Relaxed structures from a DFT study of W(CO)6 adsorbed on W(110)

They can include metastable forms and reference structures, such as a clean host or a free molecule. Learned potentials proposed many of the starting structures, and made any amorphous part.

A slab (C6O6W101), relaxed in rev-vdW-DF2 with the first 50 atoms held:
113
Lattice="13.7347 0 0 -4.5782 12.9492 0 0 0 27.5" pbc="T T F"
W 0 0 6
W 2.747 0 6
W 5.494 0 6
W 8.241 0 6
W 10.988 0 6
W -0.916 2.59 6
W 1.831 2.59 6
W 4.578 2.59 6
W 7.325 2.59 6
W 10.072 2.59 6
W -1.831 5.18 6
W 0.916 5.18 6
W 3.663 5.18 6
W 6.41 5.18 6
W 9.156 5.18 6
W -2.747 7.769 6
W 0 7.769 6
W 2.747 7.769 6
W 5.494 7.769 6
W 8.241 7.769 6
W -3.663 10.359 6
W -0.916 10.359 6
W 1.831 10.359 6
W 4.578 10.359 6
W 7.325 10.359 6
W 0.916 1.295 8.243
W 3.663 1.295 8.243
W 6.41 1.295 8.243
W 9.157 1.295 8.243
W 11.903 1.295 8.243
W 0 3.885 8.243
W 2.747 3.885 8.243
W 5.494 3.885 8.243
W 8.241 3.885 8.243
W 10.988 3.885 8.243
W -0.916 6.475 8.243
W 1.831 6.475 8.243
W 4.578 6.475 8.243
W 7.325 6.475 8.243
W 10.072 6.475 8.243
W -1.831 9.064 8.243
W 0.916 9.064 8.243
W 3.663 9.064 8.243
W 6.409 9.064 8.243
W 9.157 9.064 8.243
W -2.747 11.654 8.243
W 0 11.654 8.243
W 2.747 11.654 8.243
W 5.494 11.654 8.243
W 8.241 11.654 8.243
W 2.747 0.001 10.489
W 5.494 0 10.488
W 8.241 0 10.488
W 10.988 0 10.489
W -0.916 2.588 10.486
W 1.833 2.59 10.486
W 4.578 2.59 10.489
W 7.325 2.59 10.488
W 10.074 2.592 10.488
W -1.831 5.182 10.491
W 0.908 5.185 10.49
W 3.663 5.178 10.486
W 6.408 5.179 10.489
W 9.154 5.18 10.487
W -2.74 7.765 10.493
W -0.001 7.769 10.491
W 2.748 7.77 10.487
W 5.495 7.769 10.489
W 8.241 7.77 10.487
W -3.663 10.359 10.486
W -0.916 10.361 10.487
W 1.83 10.357 10.489
W 4.579 10.36 10.489
W 7.326 10.359 10.489
W -4.578 12.947 10.488
W 0.001 3.865 12.633
W 10.979 3.872 12.646
W 1.847 6.479 12.636
W 10.057 6.469 12.641
W -1.831 9.08 12.642
W 0.924 9.076 12.649
W 0.916 1.291 12.655
W 3.663 1.296 12.656
W 6.409 1.295 12.655
W 9.153 1.291 12.657
W 11.904 1.29 12.654
W 2.743 3.887 12.655
W 5.492 3.884 12.655
W 8.236 3.883 12.653
W -0.919 6.477 12.724
W 4.581 6.475 12.656
W 7.322 6.473 12.656
W 3.667 9.066 12.652
W 6.411 9.065 12.655
W 9.159 9.062 12.653
W -2.747 11.658 12.656
W 0 11.659 12.652
W 2.75 11.659 12.657
W 5.494 11.654 12.656
W 8.241 11.653 12.655
O -0.873 6.383 15.016
C -0.66 5.846 16.032
O 12.345 2.122 16.543
O 2.684 4.176 16.624
C -0.977 3.111 16.956
C 1.635 4.427 17.019
W -0.245 4.873 17.744
C 11.612 5.303 18.469
C 0.478 6.614 18.569
O 10.56 5.543 18.867
O 0.878 7.589 19.029
C 0.216 3.857 19.49
O 0.476 3.295 20.459

A slab (C6O6W101), relaxed in rev-vdW-DF2 with the first 50 atoms held:
113
Lattice="13.7347 0 0 -4.5782 12.9492 0 0 0 27.5" pbc="T T F"
W 0 0 6
W 2.747 0 6
W 5.494 0 6
W 8.241 0 6
W 10.988 0 6
W -0.916 2.59 6
W 1.831 2.59 6
W 4.578 2.59 6
W 7.325 2.59 6
W 10.072 2.59 6
W -1.831 5.18 6
W 0.916 5.18 6
W 3.663 5.18 6
W 6.41 5.18 6
W 9.156 5.18 6
W -2.747 7.769 6
W 0 7.769 6
W 2.747 7.769 6
W 5.494 7.769 6
W 8.241 7.769 6
W -3.663 10.359 6
W -0.916 10.359 6
W 1.831 10.359 6
W 4.578 10.359 6
W 7.325 10.359 6
W 0.916 1.295 8.243
W 3.663 1.295 8.243
W 6.41 1.295 8.243
W 9.157 1.295 8.243
W 11.903 1.295 8.243
W 0 3.885 8.243
W 2.747 3.885 8.243
W 5.494 3.885 8.243
W 8.241 3.885 8.243
W 10.988 3.885 8.243
W -0.916 6.475 8.243
W 1.831 6.475 8.243
W 4.578 6.475 8.243
W 7.325 6.475 8.243
W 10.072 6.475 8.243
W -1.831 9.064 8.243
W 0.916 9.064 8.243
W 3.663 9.064 8.243
W 6.409 9.064 8.243
W 9.157 9.064 8.243
W -2.747 11.654 8.243
W 0 11.654 8.243
W 2.747 11.654 8.243
W 5.494 11.654 8.243
W 8.241 11.654 8.243
W 2.747 0 10.489
W 5.495 0 10.489
W 8.24 0 10.487
W 10.987 0.002 10.487
W -0.916 2.59 10.488
W 1.832 2.59 10.488
W 4.578 2.589 10.489
W 7.326 2.588 10.489
W 10.072 2.591 10.489
W -1.832 5.18 10.489
W 0.915 5.18 10.488
W 3.664 5.182 10.489
W 6.409 5.178 10.487
W 9.158 5.179 10.486
W -2.746 7.767 10.486
W -0.001 7.769 10.489
W 2.746 7.769 10.487
W 5.494 7.771 10.492
W 8.233 7.774 10.49
W -3.66 10.361 10.486
W -0.914 10.36 10.488
W 1.831 10.36 10.486
W 4.585 10.354 10.493
W 7.323 10.359 10.491
W 9.155 12.947 10.488
W 4.571 6.463 12.65
W 7.326 6.458 12.636
W 3.649 9.059 12.642
W 9.176 9.07 12.632
W 5.494 11.67 12.642
W 8.25 11.666 12.645
W 0.918 1.299 12.657
W 3.663 1.295 12.656
W 6.409 1.293 12.655
W 9.157 1.298 12.656
W 11.903 1.3 12.653
W 0 3.885 12.655
W 2.744 3.88 12.657
W 5.494 3.88 12.652
W 8.241 3.882 12.656
W 10.988 3.886 12.655
W -0.917 6.474 12.655
W 1.827 6.473 12.652
W 10.069 6.478 12.655
W -1.827 9.065 12.655
W 0.913 9.063 12.656
W 6.407 9.068 12.724
W -2.742 11.656 12.654
W 0.001 11.655 12.655
W 2.75 11.653 12.653
O 6.524 9.055 15.028
C 7.14 9.04 16.022
O -3.279 10.954 16.439
O 9.83 6.426 16.553
C 9.661 10.241 16.865
C 9.264 7.342 16.955
W 8.255 8.981 17.697
C 7.265 10.627 18.44
C 6.875 7.738 18.585
O 6.713 11.549 18.848
O 6.104 7.046 19.084
C 9.426 8.891 19.404
O 10.077 8.838 20.349

A slab (C6O6W101), relaxed in rev-vdW-DF2 with the first 50 atoms held:
113
Lattice="13.7347 0 0 -4.5782 12.9492 0 0 0 27.5" pbc="T T F"
W 0 0 6
W 2.747 0 6
W 5.494 0 6
W 8.241 0 6
W 10.988 0 6
W -0.916 2.59 6
W 1.831 2.59 6
W 4.578 2.59 6
W 7.325 2.59 6
W 10.072 2.59 6
W -1.831 5.18 6
W 0.916 5.18 6
W 3.663 5.18 6
W 6.41 5.18 6
W 9.156 5.18 6
W -2.747 7.769 6
W 0 7.769 6
W 2.747 7.769 6
W 5.494 7.769 6
W 8.241 7.769 6
W -3.663 10.359 6
W -0.916 10.359 6
W 1.831 10.359 6
W 4.578 10.359 6
W 7.325 10.359 6
W 0.916 1.295 8.243
W 3.663 1.295 8.243
W 6.41 1.295 8.243
W 9.157 1.295 8.243
W 11.903 1.295 8.243
W 0 3.885 8.243
W 2.747 3.885 8.243
W 5.494 3.885 8.243
W 8.241 3.885 8.243
W 10.988 3.885 8.243
W -0.916 6.475 8.243
W 1.831 6.475 8.243
W 4.578 6.475 8.243
W 7.325 6.475 8.243
W 10.072 6.475 8.243
W -1.831 9.064 8.243
W 0.916 9.064 8.243
W 3.663 9.064 8.243
W 6.409 9.064 8.243
W 9.157 9.064 8.243
W -2.747 11.654 8.243
W 0 11.654 8.243
W 2.747 11.654 8.243
W 5.494 11.654 8.243
W 8.241 11.654 8.243
W 2.747 0.002 10.486
W 8.241 0 10.488
W 10.988 0 10.488
W 13.733 0 10.486
W -0.915 2.588 10.488
W 1.831 2.591 10.488
W 4.578 2.59 10.489
W 7.325 2.59 10.488
W 10.072 2.589 10.488
W -1.831 5.178 10.487
W 0.917 5.18 10.487
W 3.662 5.18 10.489
W 6.409 5.179 10.489
W 9.158 5.182 10.489
W -2.745 7.77 10.492
W -0.007 7.774 10.493
W 2.747 7.769 10.487
W 5.492 7.77 10.489
W 8.239 7.769 10.487
W -3.655 10.354 10.49
W -0.915 10.357 10.491
W 1.833 10.359 10.487
W 4.58 10.36 10.489
W 7.325 10.361 10.486
W 0.914 12.947 10.488
W -0.916 6.459 12.642
W 10.064 6.463 12.649
W 0.93 9.07 12.642
W 9.14 9.06 12.636
W -2.747 11.674 12.632
W 0.008 11.666 12.646
W 0.915 1.299 12.655
W 3.662 1.3 12.654
W 6.413 1.299 12.657
W 9.157 1.295 12.655
W 11.903 1.294 12.655
W 0 3.881 12.656
W 2.747 3.886 12.655
W 5.493 3.885 12.656
W 8.238 3.88 12.657
W 10.987 3.88 12.652
W 1.829 6.476 12.653
W 4.577 6.474 12.655
W 7.32 6.473 12.652
W -1.829 9.062 12.724
W 3.666 9.066 12.656
W 6.407 9.064 12.656
W 2.751 11.656 12.652
W 5.495 11.655 12.655
W 8.245 11.652 12.655
O -1.887 9.149 15.025
C -2.103 9.709 16.028
O 8.504 11.855 16.436
O 3.706 0.316 16.579
C 9.487 11.455 16.875
C -1.459 12.358 16.971
W -2.503 10.739 17.711
C 10.189 9.134 18.469
C -0.776 10.035 18.584
O 9.605 8.237 18.888
O 0.188 9.641 19.07
C -2.925 11.837 19.417
O -3.16 12.449 20.36

A slab (C6O6W101), relaxed in rev-vdW-DF2 with the first 50 atoms held:
113
Lattice="13.7347 0 0 -4.5782 12.9492 0 0 0 27.5" pbc="T T F"
W 0 0 6
W 2.747 0 6
W 5.494 0 6
W 8.241 0 6
W 10.988 0 6
W -0.916 2.59 6
W 1.831 2.59 6
W 4.578 2.59 6
W 7.325 2.59 6
W 10.072 2.59 6
W -1.831 5.18 6
W 0.916 5.18 6
W 3.663 5.18 6
W 6.41 5.18 6
W 9.156 5.18 6
W -2.747 7.769 6
W 0 7.769 6
W 2.747 7.769 6
W 5.494 7.769 6
W 8.241 7.769 6
W -3.663 10.359 6
W -0.916 10.359 6
W 1.831 10.359 6
W 4.578 10.359 6
W 7.325 10.359 6
W 0.916 1.295 8.243
W 3.663 1.295 8.243
W 6.41 1.295 8.243
W 9.157 1.295 8.243
W 11.903 1.295 8.243
W 0 3.885 8.243
W 2.747 3.885 8.243
W 5.494 3.885 8.243
W 8.241 3.885 8.243
W 10.988 3.885 8.243
W -0.916 6.475 8.243
W 1.831 6.475 8.243
W 4.578 6.475 8.243
W 7.325 6.475 8.243
W 10.072 6.475 8.243
W -1.831 9.064 8.243
W 0.916 9.064 8.243
W 3.663 9.064 8.243
W 6.409 9.064 8.243
W 9.157 9.064 8.243
W -2.747 11.654 8.243
W 0 11.654 8.243
W 2.747 11.654 8.243
W 5.494 11.654 8.243
W 8.241 11.654 8.243
W 0 0 10.489
W 2.747 0 10.488
W 5.494 0 10.488
W 10.987 0.002 10.488
W -0.916 2.59 10.489
W 1.831 2.589 10.489
W 4.58 2.592 10.489
W 7.325 2.588 10.487
W 10.073 2.59 10.486
W -1.831 5.179 10.487
W 0.914 5.18 10.489
W 3.661 5.179 10.487
W 6.411 5.18 10.492
W 9.149 5.184 10.493
W -2.745 7.77 10.487
W 0.002 7.77 10.489
W 2.746 7.771 10.486
W 5.501 7.764 10.49
W 8.241 7.767 10.491
W -0.915 10.36 10.488
W 1.832 10.359 10.489
W 4.576 10.359 10.486
W 7.326 10.362 10.486
W 10.071 10.357 10.488
W 3.663 12.948 10.489
W 5.486 3.873 12.649
W 8.241 3.869 12.642
W 4.562 6.47 12.636
W 10.087 6.48 12.642
W 6.409 9.084 12.632
W 9.165 9.076 12.646
W 0.915 1.295 12.656
W 3.659 1.29 12.657
W 6.409 1.29 12.652
W 9.156 1.291 12.656
W 11.904 1.296 12.655
W -0.001 3.884 12.655
W 2.742 3.883 12.652
W 10.985 3.887 12.653
W -0.912 6.476 12.656
W 1.828 6.474 12.656
W 7.329 6.472 12.724
W -1.827 9.066 12.652
W 0.917 9.065 12.655
W 3.667 9.062 12.655
W -2.744 11.658 12.657
W 0 11.654 12.655
W 2.746 11.653 12.655
W 5.493 11.658 12.655
W 8.241 11.659 12.654
O 7.271 6.567 15.026
C 7.031 7.124 16.026
O 3.773 9.05 16.437
O 8.012 10.774 16.562
C 4.783 8.722 16.877
C 7.496 9.825 16.957
W 6.578 8.136 17.706
C 5.663 6.462 18.48
C 8.361 7.565 18.564
O 5.153 5.526 18.91
O 9.357 7.246 19.041
C 6.087 9.202 19.413
O 5.811 9.794 20.358
